Relaxed structures from a DFT study of Ni on W's site at the 1/2⟨111⟩ edge dislocation in W (Im-3m)

They can include metastable forms and reference structures, such as a clean host or a free molecule. Learned potentials proposed many of the starting structures, and made any amorphous part.

The defect in the dipole's cell (NiW608), relaxed in PBEsol with the first 431 atoms held:
609
Lattice="39.8148 0 0 0.4843 31.2347 -2.5757 0 0 7.7272" pbc="T T T"
W 19.298 15.622 -1.289
W 0.711 15.689 -1.291
W 3.355 15.82 -1.294
W 16.659 15.759 -1.286
W 6.01 15.929 -1.294
W 14.012 15.882 -1.284
W 8.679 15.984 -1.291
W 11.351 15.967 -1.287
W 0.592 20.234 -1.29
W 19.429 20.182 -1.291
W 3.272 20.339 -1.292
W 16.762 20.297 -1.286
W 5.967 20.417 -1.292
W 11.377 20.444 -1.288
W 14.076 20.389 -1.286
W 8.672 20.455 -1.29
W 3.152 24.807 -1.289
W 16.925 24.777 -1.291
W 5.909 24.88 -1.291
W 8.663 24.918 -1.29
W 11.415 24.911 -1.289
W 14.168 24.861 -1.289
W 19.92 29.047 -1.291
W 40.011 29.091 -1.287
W 3.028 29.21 -1.289
W 17.08 29.177 -1.29
W 5.849 29.31 -1.29
W 14.257 29.289 -1.29
W 8.653 29.368 -1.291
W 11.45 29.361 -1.29
W 5.374 9.097 -0.057
W 7.901 9.272 -0.063
W 0.574 0.068 -0.001
W 17.627 0.074 -0.002
W 3.426 0.197 -0.001
W 14.772 0.211 -0.003
W 6.273 0.311 -0.003
W 11.928 0.324 0
W 9.102 0.365 -0.002
W 26.237 4.12 -0.001
W 29.012 4.095 0
W 31.789 4.123 0.001
W 23.455 4.192 0
W 34.573 4.195 0
W 20.657 4.295 0.002
W 37.372 4.295 -0.003
W 0.37 4.408 -0.006
W 17.84 4.415 0.005
W 3.21 4.536 -0.01
W 14.991 4.553 0.006
W 6.105 4.687 -0.01
W 12.079 4.715 -0.001
W 9.093 4.819 0
W 23.569 8.638 -0.002
W 26.292 8.576 -0.002
W 29.019 8.553 -0.001
W 31.748 8.574 0.001
W 34.474 8.634 0.002
W 20.855 8.729 0.001
W 37.193 8.722 -0.002
W 18.154 8.838 0.008
W 39.901 8.827 -0.008
W 2.76 8.949 -0.023
W 15.489 8.968 0.026
W 10.375 9.293 0.041
W 29.024 13.022 -0.001
W 31.713 13.048 0.002
W 23.664 13.137 -0.005
W 26.338 13.055 -0.004
W 34.39 13.124 0.003
W 37.052 13.234 0.002
W 21.007 13.252 -0.003
W 18.364 13.384 -0.001
W 39.701 13.363 0
W 2.523 13.502 -0.004
W 15.731 13.528 0.002
W 5.157 13.643 -0.005
W 7.801 13.742 -0.004
W 13.098 13.666 0.002
W 10.452 13.753 0
W 21.111 17.813 -0.002
W 18.472 17.949 0.001
W 39.592 17.923 -0.003
W 2.43 18.047 -0.005
W 5.097 18.148 -0.005
W 15.82 18.071 0.002
W 7.779 18.21 -0.003
W 10.468 18.217 0
W 13.151 18.166 0.002
W 18.644 22.481 -0.005
W 2.308 22.552 -0.002
W 5.031 22.632 -0.004
W 15.933 22.578 -0.001
W 7.758 22.681 -0.003
W 10.486 22.687 -0.001
W 13.212 22.651 0
W 18.875 26.91 -0.005
W 2.158 26.983 0
W 16.072 27.02 -0.002
W 4.952 27.076 -0.002
W 7.733 27.134 -0.003
W 10.508 27.145 -0.002
W 13.285 27.104 -0.001
W 38.972 31.217 -0.001
W 12.895 9.13 0.063
W 7.845 6.914 1.249
W 22.458 2.027 1.288
W 36.509 2.071 1.286
W 19.623 2.152 1.289
W 39.346 2.193 1.285
W 2.385 2.325 1.284
W 16.77 2.29 1.288
W 13.895 2.44 1.286
W 5.261 2.468 1.286
W 8.141 2.579 1.282
W 11.014 2.568 1.288
W 28.098 6.325 1.287
W 30.85 6.332 1.288
W 22.591 6.436 1.289
W 25.346 6.362 1.287
W 33.605 6.383 1.288
W 19.829 6.534 1.292
W 36.365 6.465 1.286
W 17.058 6.646 1.3
W 39.13 6.564 1.281
W 2.091 6.674 1.271
W 4.908 6.789 1.259
W 14.248 6.765 1.31
W 11.331 6.902 1.325
W 25.418 10.831 1.284
W 28.12 10.79 1.286
W 30.826 10.796 1.288
W 33.528 10.847 1.29
W 22.728 10.913 1.284
W 36.219 10.936 1.29
W 20.054 11.022 1.287
W 38.894 11.047 1.287
W 17.401 11.149 1.293
W 1.731 11.175 1.279
W 4.355 11.326 1.27
W 14.775 11.3 1.302
W 6.958 11.479 1.267
W 9.565 11.543 1.288
W 12.173 11.461 1.306
W 22.818 15.442 1.283
W 20.178 15.576 1.285
W 38.766 15.598 1.287
W 1.592 15.734 1.284
W 17.539 15.714 1.289
W 14.896 15.844 1.292
W 4.239 15.86 1.281
W 12.24 15.945 1.29
W 6.899 15.955 1.283
W 9.57 15.986 1.287
W 1.483 20.271 1.284
W 17.653 20.261 1.288
W 4.169 20.369 1.283
W 6.868 20.435 1.285
W 12.278 20.431 1.289
W 14.973 20.361 1.29
W 9.574 20.457 1.287
W 1.309 24.746 1.289
W 17.845 24.745 1.283
W 4.072 24.835 1.286
W 15.086 24.836 1.286
W 6.828 24.898 1.285
W 9.58 24.921 1.286
W 12.332 24.899 1.287
W 1.141 29.131 1.288
W 18.025 29.135 1.285
W 3.97 29.246 1.286
W 6.786 29.336 1.285
W 12.383 29.343 1.285
W 15.196 29.255 1.286
W 9.586 29.374 1.285
W 3.644 8.994 2.544
W 6.228 9.16 2.504
W 8.746 9.3 2.54
W 18.579 0.028 2.575
W 1.525 0.112 2.575
W 4.377 0.238 2.574
W 15.724 0.166 2.573
W 7.218 0.338 2.571
W 12.874 0.291 2.574
W 10.042 0.362 2.574
W 27.163 4.106 2.575
W 29.937 4.099 2.576
W 32.716 4.143 2.576
W 24.384 4.164 2.575
W 35.505 4.226 2.575
W 21.591 4.258 2.577
W 38.308 4.331 2.572
W 1.313 4.449 2.568
W 18.781 4.373 2.579
W 15.946 4.505 2.583
W 4.167 4.583 2.566
W 7.089 4.737 2.574
W 13.058 4.661 2.581
W 10.076 4.81 2.566
W 24.476 8.614 2.573
W 27.2 8.563 2.574
W 29.928 8.555 2.576
W 32.656 8.59 2.577
W 21.758 8.696 2.575
W 35.381 8.661 2.577
W 19.052 8.8 2.581
W 38.098 8.755 2.572
W 0.982 8.865 2.564
W 16.375 8.921 2.593
W 13.754 9.07 2.625
W 11.222 9.255 2.642
W 27.232 13.038 2.573
W 29.921 13.024 2.576
W 24.554 13.105 2.571
W 32.607 13.068 2.578
W 21.891 13.211 2.572
W 35.28 13.158 2.579
W 19.244 13.339 2.574
W 37.936 13.276 2.577
W 0.766 13.408 2.574
W 16.608 13.479 2.577
W 3.401 13.55 2.571
W 13.976 13.623 2.578
W 6.037 13.683 2.571
W 11.336 13.732 2.577
W 8.685 13.758 2.573
W 19.353 17.905 2.576
W 0.66 17.966 2.572
W 16.705 18.033 2.577
W 3.317 18.084 2.57
W 14.043 18.138 2.578
W 5.99 18.174 2.571
W 8.675 18.219 2.573
W 11.364 18.205 2.576
W 16.838 22.548 2.574
W 3.215 22.581 2.572
W 14.12 22.63 2.576
W 5.939 22.653 2.572
W 8.667 22.688 2.573
W 11.395 22.68 2.575
W 3.09 27.016 2.574
W 17.005 26.986 2.572
W 5.88 27.1 2.573
W 8.658 27.144 2.573
W 11.433 27.137 2.574
W 14.212 27.08 2.574
W 20.015 31.216 2.575
W 3.022 6.712 3.841
W 5.87 6.835 3.829
W 5.223 11.382 3.842
W 7.826 11.514 3.846
W 20.57 2.109 3.864
W 37.454 2.111 3.861
W 0.48 2.236 3.86
W 17.724 2.243 3.864
W 3.342 2.372 3.86
W 14.856 2.39 3.862
W 6.223 2.512 3.862
W 11.973 2.532 3.86
W 9.099 2.584 3.859
W 26.263 6.345 3.862
W 29.015 6.322 3.863
W 31.768 6.345 3.864
W 23.51 6.408 3.863
W 34.524 6.407 3.863
W 20.75 6.499 3.866
W 37.286 6.497 3.86
W 0.238 6.599 3.854
W 17.984 6.607 3.872
W 15.193 6.724 3.884
W 8.96 6.919 3.85
W 12.319 6.864 3.899
W 26.318 10.813 3.861
W 29.022 10.786 3.862
W 31.728 10.808 3.864
W 23.624 10.882 3.859
W 34.427 10.874 3.866
W 20.943 10.983 3.861
W 37.113 10.971 3.865
W 18.283 11.105 3.866
W 39.78 11.088 3.86
W 2.609 11.222 3.852
W 15.648 11.246 3.874
W 13.041 11.413 3.883
W 10.437 11.53 3.874
W 23.701 15.4 3.858
W 21.058 15.53 3.86
W 37.005 15.508 3.865
W 39.646 15.643 3.862
W 18.419 15.668 3.863
W 2.473 15.778 3.858
W 15.778 15.802 3.867
W 5.124 15.897 3.857
W 13.127 15.916 3.867
W 7.788 15.974 3.86
W 10.46 15.981 3.864
W 18.542 20.222 3.863
W 2.377 20.306 3.859
W 15.868 20.331 3.865
W 5.068 20.395 3.859
W 7.77 20.447 3.861
W 13.178 20.412 3.865
W 10.476 20.453 3.863
W 18.767 24.71 3.857
W 2.231 24.778 3.863
W 16.005 24.808 3.861
W 4.99 24.859 3.861
W 7.746 24.911 3.861
W 10.498 24.919 3.862
W 13.25 24.882 3.862
W 18.971 29.092 3.86
W 2.086 29.171 3.863
W 16.137 29.217 3.861
W 4.91 29.28 3.861
W 13.319 29.319 3.861
W 7.72 29.356 3.861
W 10.518 29.371 3.861
W 16.676 0.12 5.149
W 5.325 0.277 5.149
W 13.822 0.253 5.149
W 8.161 0.356 5.148
W 36.438 4.259 5.149
W 39.246 4.369 5.146
W 2.259 4.491 5.142
W 5.133 4.634 5.141
W 11.078 4.768 5.137
W 25.384 8.593 5.149
W 39.001 8.79 5.146
W 1.873 8.905 5.135
W 4.513 9.043 5.108
W 7.064 9.223 5.073
W 28.128 13.027 5.149
W 25.445 13.078 5.147
W 22.777 13.173 5.147
W 20.125 13.295 5.148
W 1.645 13.455 5.149
W 4.278 13.598 5.146
W 6.918 13.717 5.147
W 1.544 18.008 5.147
W 4.206 18.118 5.146
W 6.884 18.195 5.147
W 17.742 22.515 5.148
W 4.122 22.608 5.147
W 6.848 22.669 5.148
W 17.939 26.949 5.147
W 6.806 27.119 5.148
W 9.583 27.148 5.149
W 15.141 27.052 5.149
W 39.438 0.025 5.15
W 2.475 0.155 5.151
W 10.984 0.347 5.151
W 25.311 4.14 5.151
W 28.088 4.098 5.151
W 30.863 4.108 5.152
W 22.524 4.224 5.152
W 33.644 4.167 5.151
W 19.72 4.334 5.154
W 16.896 4.459 5.158
W 14.028 4.606 5.156
W 8.095 4.783 5.159
W 28.11 8.556 5.15
W 30.838 8.562 5.152
W 33.565 8.611 5.153
W 22.663 8.666 5.15
W 36.287 8.69 5.151
W 19.952 8.763 5.154
W 17.263 8.878 5.163
W 14.616 9.017 5.187
W 12.057 9.2 5.225
W 9.556 9.3 5.156
W 30.817 13.033 5.152
W 33.499 13.094 5.154
W 36.167 13.195 5.154
W 38.819 13.319 5.152
W 17.486 13.431 5.151
W 14.854 13.577 5.154
W 12.218 13.703 5.154
W 9.568 13.762 5.15
W 20.233 17.86 5.15
W 17.589 17.992 5.153
W 14.932 18.106 5.154
W 9.572 18.221 5.15
W 12.259 18.189 5.153
W 1.403 22.52 5.151
W 15.027 22.606 5.151
W 9.577 22.69 5.15
W 12.304 22.668 5.151
W 1.223 26.947 5.152
W 4.022 27.047 5.15
W 12.358 27.123 5.15
W 20.968 31.17 5.151
W 21.515 2.067 6.44
W 18.675 2.197 6.44
W 38.399 2.151 6.436
W 1.431 2.28 6.436
W 15.814 2.339 6.439
W 4.301 2.42 6.437
W 12.933 2.49 6.436
W 7.182 2.55 6.436
W 10.057 2.582 6.439
W 27.181 6.332 6.438
W 29.933 6.325 6.439
W 24.428 6.383 6.439
W 32.686 6.362 6.44
W 35.444 6.435 6.438
W 21.671 6.467 6.441
W 38.208 6.53 6.435
W 1.163 6.636 6.426
W 18.907 6.569 6.446
W 3.961 6.749 6.413
W 6.849 6.882 6.393
W 27.219 10.799 6.437
W 29.924 10.788 6.439
W 32.629 10.825 6.441
W 21.835 10.947 6.436
W 24.52 10.855 6.435
W 35.324 10.903 6.442
W 38.005 11.008 6.439
W 0.849 11.131 6.433
W 19.167 11.063 6.44
W 16.523 11.196 6.447
W 3.483 11.273 6.424
W 6.089 11.435 6.417
W 8.694 11.537 6.429
W 21.938 15.485 6.435
W 37.886 15.553 6.44
W 16.128 6.685 6.456
W 13.293 6.811 6.466
W 10.273 6.922 6.451
W 13.906 11.357 6.457
W 11.304 11.501 6.455
W 29.901 19.738 -1.259
W 27.299 19.766 -1.287
W 32.508 19.808 -1.264
W 24.689 19.887 -1.301
W 22.072 20.046 -1.295
W 35.116 19.967 -1.273
W 37.749 20.108 -1.284
W 28.309 24.327 -1.265
W 25.289 24.431 -1.315
W 34.648 24.49 -1.268
W 22.461 24.556 -1.303
W 37.441 24.605 -1.279
W 0.39 24.712 -1.285
W 19.687 24.674 -1.296
W 28.529 28.652 -1.311
W 31.407 28.675 -1.297
W 25.659 28.753 -1.295
W 34.29 28.815 -1.295
W 22.778 28.905 -1.292
W 37.164 28.963 -1.289
W 31.763 24.359 -1.239
W 26.537 22.056 -0.051
W 26.383 17.549 0.002
W 29.029 17.5 0.007
W 31.674 17.536 0.008
W 34.316 17.644 0.006
W 23.744 17.666 -0.001
W 36.951 17.785 0.002
W 29.029 22.056 0.043
W 23.973 22.222 -0.029
W 34.094 22.192 0.043
W 36.731 22.333 0.015
W 21.33 22.365 -0.011
W 39.414 22.45 0.004
W 27.489 26.481 0.01
W 30.485 26.47 -0.047
W 24.555 26.638 -0.009
W 33.466 26.6 0.002
W 21.697 26.784 -0.008
W 36.341 26.751 0.004
W 39.167 26.874 0.002
W 27.611 30.889 -0.008
W 30.431 30.874 -0.004
W 24.773 30.988 -0.004
W 33.265 30.957 -0.005
W 21.92 31.124 0
W 36.117 31.085 -0.005
W 31.539 22.029 0.089
Ni 30.176 24.236 1.112
W 25.279 1.921 1.285
W 28.079 1.866 1.284
W 30.873 1.882 1.284
W 33.682 1.959 1.287
W 25.471 15.33 1.285
W 28.137 15.269 1.288
W 30.806 15.276 1.293
W 33.47 15.348 1.294
W 36.122 15.464 1.291
W 28.168 19.748 1.285
W 25.555 19.83 1.274
W 30.765 19.764 1.318
W 33.373 19.861 1.31
W 22.947 19.995 1.279
W 35.99 20.015 1.299
W 20.312 20.138 1.284
W 38.633 20.151 1.29
W 26.248 24.372 1.255
W 32.788 24.388 1.324
W 23.401 24.518 1.268
W 35.596 24.529 1.306
W 20.609 24.636 1.279
W 38.362 24.642 1.294
W 29.49 28.63 1.274
W 26.615 28.707 1.278
W 32.371 28.72 1.28
W 23.736 28.855 1.284
W 35.253 28.867 1.284
W 20.87 29.001 1.285
W 38.115 29.006 1.287
W 27.366 21.976 2.541
W 24.837 22.17 2.539
W 28.51 26.373 2.548
W 31.485 26.47 2.535
W 27.264 17.521 2.578
W 29.911 17.5 2.582
W 24.623 17.623 2.575
W 32.555 17.568 2.582
W 35.194 17.691 2.581
W 21.989 17.764 2.574
W 37.83 17.831 2.576
W 29.859 22.049 2.61
W 34.967 22.242 2.606
W 22.219 22.321 2.56
W 19.542 22.443 2.57
W 37.622 22.374 2.586
W 0.501 22.486 2.577
W 25.527 26.579 2.566
W 22.645 26.739 2.567
W 34.434 26.655 2.578
W 37.287 26.795 2.581
W 19.812 26.871 2.57
W 40.103 26.911 2.577
W 25.724 30.948 2.573
W 28.554 30.865 2.567
W 31.373 30.894 2.57
W 34.216 30.998 2.572
W 22.871 31.078 2.575
W 37.068 31.129 2.572
W 32.384 22.082 2.658
W 27.225 24.329 3.837
W 24.333 24.475 3.847
W 21.533 24.597 3.85
W 27.587 28.644 3.84
W 26.213 1.897 3.861
W 29.009 1.865 3.861
W 31.807 1.902 3.861
W 23.401 1.989 3.863
W 34.622 1.994 3.862
W 26.359 15.304 3.861
W 29.026 15.264 3.865
W 31.695 15.293 3.869
W 34.355 15.384 3.869
W 29.034 19.723 3.873
W 26.427 19.789 3.856
W 31.629 19.784 3.885
W 23.821 19.944 3.854
W 34.244 19.913 3.882
W 21.194 20.093 3.858
W 36.868 20.064 3.871
W 39.519 20.193 3.863
W 30.756 24.309 3.894
W 33.704 24.448 3.892
W 36.514 24.566 3.878
W 39.285 24.678 3.868
W 30.455 28.642 3.852
W 24.699 28.8 3.859
W 33.326 28.762 3.852
W 36.209 28.916 3.861
W 21.824 28.955 3.86
W 39.064 29.05 3.865
W 22.867 17.715 5.149
W 28.218 21.974 5.13
W 25.692 22.109 5.109
W 23.1 22.273 5.131
W 20.439 22.404 5.143
W 29.49 26.398 5.128
W 26.506 26.517 5.146
W 32.482 26.536 5.142
W 23.597 26.691 5.143
W 20.753 26.828 5.144
W 26.668 30.914 5.142
W 29.492 30.862 5.143
W 32.319 30.922 5.147
W 23.823 31.033 5.15
W 35.165 31.041 5.147
W 38.02 31.173 5.149
W 28.147 17.506 5.155
W 30.792 17.513 5.16
W 25.503 17.583 5.153
W 33.434 17.606 5.156
W 36.072 17.738 5.156
W 38.711 17.877 5.15
W 30.705 21.976 5.234
W 33.231 22.142 5.213
W 35.844 22.29 5.173
W 38.515 22.413 5.158
W 35.39 26.705 5.157
W 38.227 26.834 5.155
W 27.147 1.878 6.436
W 29.941 1.869 6.436
W 32.743 1.928 6.437
W 24.34 1.953 6.437
W 35.564 2.031 6.438
W 27.248 15.281 6.439
W 29.916 15.267 6.442
W 32.583 15.319 6.445
W 24.586 15.365 6.435
W 35.238 15.423 6.443
